Relaxed structures: P4/mmm NbRu(101) on Fm-3m BaO(100)

6 cells of NbRu(101) on 5 of BaO(100), with [10-1] along [01-3]; the film is strained by −4.3% and −4.3% in the plane and +4.8% along its normal. The learned potential PET-MAD placed the film on the substrate, for up to three pairs of terminations. DFT then relaxed up to 6 Å on each side of the interface, with the rest of the substrate held and the rest of the film rigid, and the same atoms of each slab alone.

The interface (35 Ba, 36 Nb, 35 O and 36 Ru atoms), relaxed in r2SCAN+rVV10:
142
Lattice="3.9007 7.8013 0 -7.8013 3.9007 0 0 0 44.8" pbc="T T F"
Ba -3.901 3.9 6.534
Ba 0 3.9 6.534
Ba -3.901 7.8 6.534
Ba -0.001 7.8 6.534
Ba 3.9 7.8 6.534
O -1.955 1.942 6.672
O -5.856 5.843 6.672
O -1.955 5.843 6.672
O 1.946 5.843 6.672
O -1.955 9.743 6.672
O -0.007 0.004 9.205
O -3.908 3.905 9.205
O -0.007 3.905 9.205
O -3.908 7.806 9.205
O -0.007 7.806 9.205
Ba -1.947 1.954 9.264
Ba -5.848 5.855 9.264
Ba -1.947 5.855 9.264
Ba 1.953 5.855 9.264
Ba -1.947 9.755 9.264
Ba 0 0 12.044
O -1.95 1.95 12.044
Ba -3.901 3.901 12.044
Ba 0 3.901 12.044
O -5.851 5.851 12.044
O -1.95 5.851 12.044
O 1.95 5.851 12.044
Ba -3.901 7.801 12.044
Ba 0 7.801 12.044
O -1.95 9.752 12.044
O 0 0 14.802
Ba -1.95 1.95 14.802
O -3.901 3.901 14.802
O 0 3.901 14.802
Ba -5.851 5.851 14.802
Ba -1.95 5.851 14.802
Ba 1.95 5.851 14.802
O -3.901 7.801 14.802
O 0 7.801 14.802
Ba -1.95 9.752 14.802
Ba 0 0 17.56
O -1.95 1.95 17.56
Ba -3.901 3.901 17.56
Ba 0 3.901 17.56
O -5.851 5.851 17.56
O -1.95 5.851 17.56
O 1.95 5.851 17.56
Ba -3.901 7.801 17.56
Ba 0 7.801 17.56
O -1.95 9.752 17.56
O -0.19 3.827 20.227
O -3.829 3.896 20.325
Ba -5.874 5.927 20.264
Ba -1.927 5.868 20.264
Ba 1.942 5.878 20.275
O -0.063 7.848 20.256
Ba -1.899 9.78 20.304
Ba -1.947 1.915 20.352
O -7.763 3.881 20.411
O -3.765 7.854 20.357
O 1.547 5.578 22.66
O -5.898 5.903 22.738
Ba -3.805 4.317 23.154
Ba -4.232 8.056 23.207
Ba 0 3.665 23.322
Ba -7.468 3.869 23.269
Ba 0.016 7.543 23.257
O -1.806 1.412 23.745
O -2.317 6.307 23.838
O -1.216 10.028 23.768
Nb -1.967 1.348 25.681
Nb -0.92 10.119 25.689
Nb -2.495 6.316 25.787
Ru -2.346 3.738 26.48
Ru -4.915 5.014 26.471
Nb 0.012 5.064 26.51
Ru 2.261 6.368 26.519
Nb -5.182 7.562 26.454
Ru -0.304 7.731 26.511
Ru -3.007 8.899 26.517
Ru 0.282 2.436 26.558
Nb -7.251 3.766 26.56
Nb -3.633 4.377 28.643
Nb -1.069 3.051 28.705
Nb -6.216 5.694 28.745
Ru -3.93 6.969 28.744
Nb 0.96 7.05 28.699
Nb -1.663 8.281 28.666
Nb -4.291 9.575 28.74
Ru -0.708 0.51 28.789
Ru -3.318 1.807 28.783
Ru -5.895 3.067 28.759
Ru 1.239 4.381 28.812
Ru -1.35 5.686 28.753
Ru 0.289 2.474 31.03
Ru -2.31 3.784 31.007
Ru -4.906 5.055 31.006
Ru 2.24 6.373 31.03
Ru -0.363 7.662 31
Ru -2.946 8.975 31.022
Nb -1.991 1.188 31.149
Nb -4.571 2.476 31.137
Nb -7.183 3.772 31.127
Nb -0.025 5.08 31.135
Nb -2.627 6.383 31.145
Nb -5.21 7.672 31.146
Ru -0.508 0.872 33.472
Ru -3.109 2.172 33.472
Ru -5.709 3.472 33.472
Nb -0.834 3.472 33.472
Nb -3.434 4.772 33.472
Ru 1.442 4.772 33.472
Nb -6.034 6.072 33.472
Ru -1.159 6.072 33.472
Ru -3.759 7.373 33.472
Nb 1.117 7.373 33.472
Nb -1.484 8.673 33.472
Nb -4.084 9.973 33.472
Nb -1.571 1.977 35.794
Nb -4.171 3.277 35.794
Nb -6.772 4.577 35.794
Nb 0.379 5.878 35.794
Nb -2.221 7.178 35.794
Nb -4.822 8.478 35.794
Ru 0.713 3.298 36.029
Ru -1.887 4.598 36.029
Ru -4.488 5.898 36.029
Ru 2.664 7.198 36.029
Ru 0.063 8.499 36.029
Ru -2.537 9.799 36.029
Ru -0.266 1.34 38.026
Ru -2.866 2.64 38.026
Ru -5.467 3.94 38.026
Ru 1.684 5.241 38.026
Ru -0.916 6.541 38.026
Ru -3.517 7.841 38.026
Nb -0.596 3.933 38.289
Nb -3.196 5.233 38.289
Nb -5.797 6.533 38.289
Nb 1.355 7.834 38.289
Nb -1.246 9.134 38.289
Nb -3.846 10.434 38.289

The strained slab of P4/mmm NbRu(101) alone (36 Nb and 36 Ru atoms), relaxed in r2SCAN+rVV10:
72
Lattice="3.9007 7.8013 0 -7.8013 3.9007 0 0 0 25.6" pbc="T T F"
Nb -1.879 1.335 6.778
Nb -4.479 2.635 6.778
Nb -7.079 3.936 6.778
Nb 0.072 5.236 6.778
Nb -2.529 6.536 6.778
Nb -5.129 7.836 6.778
Ru 0.397 2.636 7.073
Ru -2.204 3.936 7.073
Ru -4.804 5.236 7.073
Ru 2.347 6.536 7.073
Ru -0.253 7.837 7.073
Ru -2.854 9.137 7.073
Ru -0.591 0.661 9.102
Ru -3.192 1.962 9.102
Ru -5.792 3.262 9.102
Ru 1.359 4.562 9.102
Ru -1.241 5.862 9.102
Ru -3.842 7.162 9.102
Nb -0.91 3.275 9.289
Nb -3.511 4.575 9.289
Nb -6.111 5.875 9.289
Nb 1.04 7.175 9.289
Nb -1.56 8.475 9.289
Nb -4.161 9.776 9.289
Nb -1.745 1.596 11.55
Nb -4.345 2.896 11.55
Nb -6.946 4.196 11.55
Nb 0.205 5.496 11.55
Nb -2.395 6.796 11.55
Nb -4.996 8.097 11.55
Ru 0.542 2.92 11.731
Ru -2.058 4.22 11.731
Ru -4.659 5.52 11.731
Ru 2.493 6.82 11.731
Ru -0.108 8.121 11.731
Ru -2.708 9.421 11.731
Ru -0.385 1.067 13.977
Ru -2.985 2.368 13.977
Ru -5.585 3.668 13.977
Nb -0.71 3.668 13.977
Nb -3.31 4.968 13.977
Ru 1.566 4.968 13.977
Nb -5.91 6.268 13.977
Ru -1.035 6.268 13.977
Ru -3.635 7.569 13.977
Nb 1.241 7.569 13.977
Nb -1.36 8.869 13.977
Nb -3.96 10.169 13.977
Nb -1.447 2.173 16.299
Nb -4.048 3.473 16.299
Nb -6.648 4.773 16.299
Nb 0.503 6.074 16.299
Nb -2.097 7.374 16.299
Nb -4.698 8.674 16.299
Ru 0.837 3.494 16.534
Ru -1.763 4.794 16.534
Ru -4.364 6.094 16.534
Ru 2.788 7.394 16.534
Ru 0.187 8.695 16.534
Ru -2.413 9.995 16.534
Ru -0.142 1.536 18.531
Ru -2.743 2.836 18.531
Ru -5.343 4.136 18.531
Ru 1.808 5.437 18.531
Ru -0.792 6.737 18.531
Ru -3.393 8.037 18.531
Nb -0.472 4.129 18.794
Nb -3.072 5.429 18.794
Nb -5.673 6.729 18.794
Nb 1.478 8.03 18.794
Nb -1.122 9.33 18.794
Nb -3.722 10.63 18.794
